Relaxed structures from a DFT study of the reaction Si-H* + SiMe3(NMe2) → Si-SiMe3* + HNMe2 (ligand exchange on a hydrogen-ended surface) on Si(110), with one H on each top Si atom

They can include metastable forms and reference structures, such as a clean host or a free molecule. Learned potentials proposed many of the starting structures, and made any amorphous part.

A slab (C5H39NSi61), relaxed in r2SCAN+rVV10 with the first 24 atoms held:
106
Lattice="11.531 0 0 0 10.8715 0 0 0 27.5" pbc="T T F"
H 0 0.874 6
H 3.844 0.874 6
H 7.687 0.874 6
H 1.922 3.203 6
H 5.766 3.203 6
H 9.609 3.203 6
H 0 6.309 6
H 3.844 6.309 6
H 7.687 6.309 6
H 1.922 8.639 6
H 5.766 8.639 6
H 9.609 8.639 6
Si 0 0 7.214
Si 3.844 0 7.214
Si 7.687 0 7.214
Si 1.922 4.077 7.214
Si 5.766 4.077 7.214
Si 9.609 4.077 7.214
Si 0 5.436 7.214
Si 3.844 5.436 7.214
Si 7.687 5.436 7.214
Si 1.922 9.513 7.214
Si 5.766 9.513 7.214
Si 9.609 9.513 7.214
Si 0 1.36 9.129
Si 3.843 1.359 9.129
Si 7.686 1.361 9.126
Si 1.921 2.718 9.129
Si 5.764 2.718 9.129
Si 9.609 2.718 9.129
Si 0 6.794 9.129
Si 3.843 6.794 9.129
Si 7.687 6.794 9.129
Si 1.921 8.154 9.129
Si 5.764 8.153 9.129
Si 9.609 8.152 9.125
Si -0.001 0.001 11.048
Si 3.842 0.001 11.049
Si 7.686 0 11.041
Si 5.765 4.076 11.049
Si 9.609 4.075 11.05
Si -0.001 5.436 11.049
Si 3.842 5.434 11.049
Si 7.687 5.435 11.049
Si 1.921 9.513 11.048
Si 5.764 9.514 11.047
Si 9.608 9.515 11.038
Si 1.92 4.075 11.051
Si 3.842 1.358 12.971
Si 7.687 1.355 12.962
Si 11.528 1.351 12.975
Si 1.918 2.715 12.972
Si 5.766 2.716 12.968
Si 9.608 2.716 12.97
Si 3.843 6.795 12.968
Si 7.689 6.799 12.965
Si 11.527 6.8 12.966
Si 1.921 8.154 12.967
Si 5.765 8.154 12.966
Si 9.608 8.164 12.957
Si 1.918 4.088 14.88
Si 5.767 4.085 14.877
Si 9.607 4.089 14.879
Si 3.843 5.426 14.878
Si 7.686 5.432 14.876
Si 11.527 5.434 14.877
Si 1.923 9.517 14.881
Si 5.766 9.519 14.879
Si 9.603 9.512 14.88
Si 3.844 10.862 14.883
Si 7.687 10.862 14.873
Si 11.528 10.853 14.889
H 0.006 0.866 16.095
H 3.846 0.863 16.098
H 7.676 0.889 16.066
H 1.914 3.218 16.096
H 5.771 3.214 16.093
H 9.608 3.22 16.095
H 3.845 6.3 16.093
H 7.682 6.306 16.09
H 11.525 6.307 16.093
H 1.934 8.637 16.09
H 5.769 8.64 16.089
H 9.587 8.594 16.052
H 9.505 1.313 17.594
H 11.337 8.618 17.718
H 9.332 7.315 17.915
H 6.769 10.334 17.933
H 11.426 10.232 18.43
C 11.013 9.231 18.569
N 9.566 9.273 18.633
C 9.504 1.324 18.686
H 7.912 7.981 18.725
C 9.002 7.943 18.753
H 10.53 1.494 19.021
H 8.914 2.187 19.008
C 6.945 10.517 18.996
H 6.454 0.587 19.255
Si 8.771 10.624 19.382
H 11.469 8.796 19.474
H 6.446 9.727 19.561
H 9.307 7.431 19.68
C 8.989 10.635 21.246
H 10.045 10.692 21.521
H 8.486 0.62 21.704
H 8.577 9.731 21.7

A slab (C5H39NSi61), relaxed in r2SCAN+rVV10 with the first 24 atoms held:
106
Lattice="11.531 0 0 0 10.8715 0 0 0 27.5" pbc="T T F"
H 0 0.874 6
H 3.844 0.874 6
H 7.687 0.874 6
H 1.922 3.203 6
H 5.766 3.203 6
H 9.609 3.203 6
H 0 6.31 6
H 3.844 6.31 6
H 7.687 6.31 6
H 1.922 8.639 6
H 5.766 8.639 6
H 9.609 8.639 6
Si 0 0 7.214
Si 3.844 0 7.214
Si 7.687 0 7.214
Si 1.922 4.077 7.214
Si 5.766 4.077 7.214
Si 9.609 4.077 7.214
Si 0 5.436 7.214
Si 3.844 5.436 7.214
Si 7.687 5.436 7.214
Si 1.922 9.513 7.214
Si 5.766 9.513 7.214
Si 9.609 9.513 7.214
Si 0 1.36 9.128
Si 3.844 1.36 9.129
Si 7.687 1.36 9.128
Si 1.922 2.719 9.129
Si 5.765 2.719 9.129
Si 9.609 2.718 9.128
Si 0 6.795 9.129
Si 3.844 6.794 9.13
Si 7.687 6.794 9.13
Si 1.922 8.153 9.127
Si 5.765 8.153 9.129
Si 9.609 8.152 9.126
Si 0 0.001 11.045
Si 3.844 0.002 11.049
Si 7.687 0 11.046
Si 9.609 4.075 11.049
Si -0.001 5.436 11.048
Si 3.843 5.434 11.05
Si 1.922 9.515 11.043
Si 5.765 9.514 11.047
Si 9.609 9.515 11.041
Si 1.921 4.076 11.05
Si 5.766 4.076 11.05
Si 7.688 5.435 11.05
Si 0 1.348 12.973
Si 3.844 1.359 12.972
Si 7.689 1.354 12.969
Si 1.918 2.714 12.97
Si 5.768 2.717 12.971
Si 9.612 2.713 12.968
Si 3.842 6.796 12.968
Si 7.689 6.8 12.967
Si 11.528 6.801 12.964
Si 1.92 8.157 12.962
Si 5.764 8.154 12.967
Si 9.608 8.165 12.962
Si 1.919 4.086 14.877
Si 5.768 4.089 14.88
Si 9.609 4.09 14.872
Si -0.001 5.432 14.872
Si 3.842 5.427 14.878
Si 7.689 5.434 14.878
Si 1.921 9.519 14.876
Si 5.764 9.517 14.881
Si 9.613 9.516 14.885
Si 3.844 10.861 14.882
Si 7.687 10.858 14.881
Si 11.529 10.862 14.896
H 0.007 0.895 16.083
H 3.841 0.862 16.097
H 7.671 0.872 16.085
H 1.914 3.216 16.094
H 5.77 3.218 16.096
H 9.612 3.224 16.09
H 3.841 6.3 16.093
H 7.693 6.306 16.094
H 11.527 6.303 16.088
H 1.938 8.623 16.072
H 5.763 8.639 16.092
H 9.609 8.597 16.06
H 9.498 1.512 17.594
H 8 9.424 17.667
H 0.256 8.071 17.807
H 1.395 10.195 17.962
H 10.138 7.903 18.411
C 11.094 8.396 18.592
N 10.941 9.84 18.556
H 0.571 0.719 18.658
C 9.421 1.46 18.682
C 8.021 9.595 18.746
C 0.687 10.509 18.738
H 8.461 1.897 18.968
H 7.117 10.151 19.009
H 10.204 2.094 19.104
H 7.958 8.623 19.239
Si 9.53 10.564 19.274
H 11.493 8.032 19.553
H 1.151 10.284 19.712
C 9.616 10.558 21.149
H 10.483 0.247 21.51
H 9.691 9.541 21.541
H 8.726 0.143 21.589

A slab (C3H32Si61), relaxed in r2SCAN+rVV10 with the first 24 atoms held:
96
Lattice="11.531 0 0 0 10.8715 0 0 0 27.5" pbc="T T F"
H 0 0.874 6
H 3.844 0.874 6
H 7.687 0.874 6
H 1.922 3.203 6
H 5.766 3.203 6
H 9.609 3.203 6
H 0 6.309 6
H 3.844 6.309 6
H 7.687 6.309 6
H 1.922 8.639 6
H 5.766 8.639 6
H 9.609 8.639 6
Si 0 0 7.214
Si 3.844 0 7.214
Si 7.687 0 7.214
Si 1.922 4.077 7.214
Si 5.766 4.077 7.214
Si 9.609 4.077 7.214
Si 0 5.436 7.214
Si 3.844 5.436 7.214
Si 7.687 5.436 7.214
Si 1.922 9.513 7.214
Si 5.766 9.513 7.214
Si 9.609 9.513 7.214
Si 3.844 1.362 9.126
Si 7.69 1.355 9.13
Si 11.527 1.356 9.125
Si 1.918 2.717 9.127
Si 5.769 2.719 9.131
Si 9.608 2.718 9.127
Si 3.844 6.797 9.125
Si 7.691 6.797 9.128
Si 11.527 6.8 9.123
Si 1.921 8.152 9.126
Si 5.767 8.15 9.121
Si 9.607 8.161 9.152
Si 1.917 4.086 11.039
Si 5.767 4.086 11.046
Si 9.607 4.081 11.043
Si 3.841 5.438 11.042
Si 11.523 5.445 11.039
Si 1.922 9.51 11.045
Si 5.769 9.508 11.034
Si 3.847 10.864 11.036
Si 7.691 10.866 11.049
Si 11.526 10.861 11.036
Si 7.691 5.446 11.051
Si 9.608 9.5 11.106
Si 0 1.358 12.935
Si 3.845 1.359 12.945
Si 1.925 2.708 12.94
Si 5.763 8.151 12.95
Si 7.682 1.361 12.958
Si 5.763 2.72 12.959
Si 9.608 2.713 12.954
Si 3.841 6.794 12.962
Si 7.691 6.798 12.981
Si 11.526 6.797 12.964
Si 1.918 8.153 12.967
Si 9.608 8.165 13.08
Si 0.027 5.393 14.837
Si 5.753 9.531 14.842
Si 3.834 0 14.856
Si 7.684 0.001 14.869
Si 11.516 0.016 14.85
Si 1.941 4.055 14.854
Si 5.764 4.075 14.878
Si 9.62 4.072 14.868
Si 3.846 5.421 14.869
Si 7.692 5.407 14.872
Si 1.905 9.538 14.865
Si 9.605 9.525 15.047
H 0.067 0.954 16.009
H 0.075 6.271 16.035
H 5.7 8.631 16.031
H 3.846 0.872 16.071
H 7.614 0.894 16.069
H 1.937 3.188 16.072
H 5.755 3.2 16.09
H 9.623 3.199 16.084
H 3.828 6.286 16.089
H 7.703 6.275 16.091
H 1.907 8.674 16.087
Si 9.517 8.998 17.391
H 7.275 7.881 17.591
H 10.151 6.601 17.727
H 9.683 0.597 17.825
H 0.054 7.636 17.76
H 7.13 9.629 17.807
C 10.535 7.571 18.044
C 7.763 8.762 18.007
H 11.241 10.679 18.081
C 10.164 10.564 18.205
H 10.479 7.613 19.137
H 7.818 8.635 19.093
H 9.953 10.496 19.277

A slab (C3H32Si61), relaxed in r2SCAN+rVV10 with the first 24 atoms held:
96
Lattice="11.531 0 0 0 10.8715 0 0 0 27.5" pbc="T T F"
H 0 0.874 6
H 3.844 0.874 6
H 7.687 0.874 6
H 1.922 3.203 6
H 5.766 3.203 6
H 9.609 3.203 6
H 0 6.309 6
H 3.844 6.309 6
H 7.687 6.309 6
H 1.922 8.639 6
H 5.766 8.639 6
H 9.609 8.639 6
Si 0 0 7.214
Si 3.844 0 7.214
Si 7.687 0 7.214
Si 1.922 4.077 7.214
Si 5.766 4.077 7.214
Si 9.609 4.077 7.214
Si 0 5.436 7.214
Si 3.844 5.436 7.214
Si 7.687 5.436 7.214
Si 1.922 9.513 7.214
Si 5.766 9.513 7.214
Si 9.609 9.513 7.214
Si 3.842 1.362 9.126
Si 7.69 1.356 9.125
Si 11.527 1.355 9.13
Si 1.917 2.718 9.131
Si 5.768 2.717 9.127
Si 9.609 2.718 9.127
Si 3.843 6.797 9.125
Si 7.691 6.8 9.123
Si 11.526 6.797 9.128
Si 1.919 8.15 9.121
Si 5.765 8.152 9.126
Si 9.61 8.162 9.152
Si 1.918 4.086 11.047
Si 5.769 4.086 11.039
Si 9.61 4.08 11.044
Si 3.844 5.438 11.042
Si 7.693 5.445 11.039
Si 1.916 9.509 11.033
Si 5.763 9.51 11.045
Si 3.838 10.864 11.036
Si 7.69 10.862 11.037
Si 11.525 10.867 11.049
Si 11.525 5.445 11.051
Si 9.608 9.5 11.106
Si 3.839 1.36 12.945
Si 7.685 1.357 12.938
Si 5.759 2.708 12.94
Si 1.921 8.152 12.949
Si 0.003 1.36 12.96
Si 1.92 2.72 12.96
Si 9.607 2.713 12.956
Si 3.843 6.795 12.962
Si 7.689 6.797 12.962
Si 11.525 6.799 12.98
Si 5.766 8.154 12.967
Si 9.607 8.164 13.079
Si 7.654 5.395 14.836
Si 1.933 9.531 14.84
Si 3.851 0.002 14.855
Si 7.7 0.014 14.853
Si 1.918 4.076 14.878
Si 5.741 4.056 14.854
Si 9.593 4.076 14.869
Si 3.837 5.422 14.869
Si 11.522 5.41 14.873
Si 5.778 9.539 14.865
Si -0.001 10.87 14.87
Si 9.61 9.521 15.047
H 7.621 0.952 16.012
H 7.604 6.274 16.032
H 1.991 8.63 16.027
H 0.067 0.891 16.071
H 3.839 0.873 16.071
H 1.927 3.202 16.091
H 5.745 3.189 16.072
H 9.591 3.207 16.087
H 3.852 6.288 16.089
H 11.508 6.277 16.093
H 5.774 8.674 16.088
Si 9.708 8.979 17.389
H 0.457 7.942 17.585
H 9.16 6.555 17.682
H 9.443 0.564 17.84
H 7.696 7.543 17.788
H 0.543 9.693 17.8
C 8.757 7.504 18.036
C 11.471 8.806 18.001
H 7.917 10.583 18.088
C 8.998 10.511 18.213
H 8.846 7.52 19.128
H 11.422 8.676 19.087
H 9.21 10.443 19.285

A slab (C3H32Si61), relaxed in r2SCAN+rVV10 with the first 24 atoms held:
96
Lattice="11.531 0 0 0 10.8715 0 0 0 27.5" pbc="T T F"
H 0 0.874 6
H 3.844 0.874 6
H 7.687 0.874 6
H 1.922 3.203 6
H 5.766 3.203 6
H 9.609 3.203 6
H 0 6.309 6
H 3.844 6.309 6
H 7.687 6.309 6
H 1.922 8.639 6
H 5.766 8.639 6
H 9.609 8.639 6
Si 0 0 7.214
Si 3.844 0 7.214
Si 7.687 0 7.214
Si 1.922 4.077 7.214
Si 5.766 4.077 7.214
Si 9.609 4.077 7.214
Si 0 5.436 7.214
Si 3.844 5.436 7.214
Si 7.687 5.436 7.214
Si 1.922 9.513 7.214
Si 5.766 9.513 7.214
Si 9.609 9.513 7.214
Si 3.843 1.362 9.126
Si 7.691 1.357 9.127
Si 11.527 1.356 9.127
Si 1.918 2.717 9.128
Si 5.769 2.717 9.128
Si 9.609 2.719 9.129
Si 3.843 6.796 9.126
Si 7.691 6.798 9.123
Si 11.527 6.798 9.124
Si 1.92 8.152 9.124
Si 5.767 8.152 9.125
Si 9.609 8.161 9.152
Si 1.917 4.082 11.044
Si 5.768 4.082 11.044
Si 9.608 4.081 11.048
Si 3.843 5.436 11.044
Si 7.692 5.444 11.04
Si 11.525 5.444 11.041
Si 1.917 9.513 11.039
Si 5.768 9.513 11.039
Si 3.843 10.863 11.034
Si 7.694 10.867 11.043
Si 11.522 10.867 11.044
Si 9.608 9.5 11.107
Si 3.842 1.349 12.947
Si 1.922 2.704 12.949
Si 5.763 2.703 12.948
Si 7.692 1.358 12.952
Si 11.524 1.358 12.953
Si 9.608 2.73 12.974
Si 3.842 6.796 12.962
Si 7.689 6.801 12.96
Si 11.527 6.801 12.961
Si 1.921 8.156 12.957
Si 5.764 8.156 12.958
Si 9.608 8.166 13.083
Si 0.028 5.415 14.847
Si 7.655 5.414 14.845
Si 7.702 0.001 14.864
Si 11.515 0.001 14.864
Si 1.933 4.06 14.858
Si 5.751 4.059 14.857
Si 9.607 4.108 14.891
Si 3.842 5.417 14.864
Si 1.915 9.533 14.858
Si 5.771 9.533 14.859
Si 3.843 10.866 14.863
Si 9.608 9.501 15.071
H 0.057 0.935 16.029
H 7.627 0.936 16.028
H 0.111 6.316 16.032
H 7.567 6.315 16.029
H 3.842 0.871 16.074
H 1.93 3.198 16.08
H 5.755 3.197 16.079
H 9.607 3.237 16.107
H 3.843 6.276 16.088
H 1.935 8.641 16.058
H 5.753 8.642 16.061
Si 9.612 8.879 17.42
H 8.717 6.54 17.645
H 10.482 6.535 17.667
H 0.532 9.247 17.803
H 7.17 9.299 17.811
C 9.597 7.089 17.973
H 11.159 10.742 18.066
H 8.107 10.774 18.068
C 8.111 9.692 18.2
C 11.133 9.66 18.196
H 9.583 7.116 19.068
H 8.14 9.485 19.274
H 11.102 9.451 19.27

A slab (C3H32Si61), relaxed in r2SCAN+rVV10 with the first 24 atoms held:
96
Lattice="11.531 0 0 0 10.8715 0 0 0 27.5" pbc="T T F"
H 0 0.874 6
H 3.844 0.874 6
H 7.687 0.874 6
H 1.922 3.203 6
H 5.766 3.203 6
H 9.609 3.203 6
H 0 6.309 6
H 3.844 6.309 6
H 7.687 6.309 6
H 1.922 8.639 6
H 5.766 8.639 6
H 9.609 8.639 6
Si 0 0 7.214
Si 3.844 0 7.214
Si 7.687 0 7.214
Si 1.922 4.077 7.214
Si 5.766 4.077 7.214
Si 9.609 4.077 7.214
Si 0 5.436 7.214
Si 3.844 5.436 7.214
Si 7.687 5.436 7.214
Si 1.922 9.513 7.214
Si 5.766 9.513 7.214
Si 9.609 9.513 7.214
Si 3.844 1.362 9.126
Si 7.691 1.355 9.13
Si 11.527 1.356 9.125
Si 1.919 2.717 9.127
Si 5.769 2.719 9.131
Si 9.608 2.718 9.127
Si 3.844 6.797 9.125
Si 7.691 6.797 9.128
Si 11.527 6.8 9.123
Si 1.921 8.152 9.126
Si 5.768 8.15 9.121
Si 9.608 8.162 9.152
Si 1.917 4.086 11.039
Si 5.768 4.086 11.047
Si 9.607 4.081 11.043
Si 3.842 5.438 11.042
Si 11.524 5.446 11.04
Si 1.922 9.51 11.045
Si 5.77 9.508 11.034
Si 3.847 10.864 11.036
Si 7.691 10.866 11.049
Si 11.527 10.862 11.037
Si 7.692 5.446 11.051
Si 9.609 9.5 11.107
Si 0.002 1.358 12.936
Si 3.846 1.359 12.945
Si 1.926 2.709 12.94
Si 5.764 8.151 12.95
Si 7.682 1.361 12.958
Si 5.765 2.72 12.959
Si 9.61 2.712 12.954
Si 3.842 6.794 12.963
Si 7.692 6.798 12.981
Si 11.527 6.797 12.965
Si 1.919 8.153 12.968
Si 9.609 8.165 13.081
Si 0.028 5.393 14.838
Si 5.754 9.531 14.841
Si 3.836 0.001 14.856
Si 7.686 0.001 14.869
Si 11.519 0.016 14.851
Si 1.943 4.055 14.855
Si 5.765 4.074 14.879
Si 9.622 4.071 14.869
Si 3.847 5.421 14.869
Si 7.693 5.406 14.872
Si 1.908 9.538 14.865
Si 9.607 9.526 15.047
H 0.071 0.954 16.011
H 0.075 6.27 16.037
H 5.7 8.632 16.03
H 3.849 0.872 16.071
H 7.615 0.895 16.069
H 1.939 3.188 16.073
H 5.755 3.199 16.091
H 9.624 3.198 16.085
H 3.83 6.286 16.089
H 7.705 6.273 16.091
H 1.91 8.674 16.088
Si 9.518 9.004 17.392
H 7.279 7.875 17.572
H 10.179 6.615 17.728
H 9.67 0.607 17.804
H 0.069 7.667 17.765
H 7.13 9.619 17.807
C 10.55 7.589 18.047
C 7.763 8.752 18.001
H 11.225 10.695 18.098
C 10.145 10.58 18.202
H 10.492 7.627 19.14
H 7.814 8.613 19.086
H 9.913 10.522 19.27
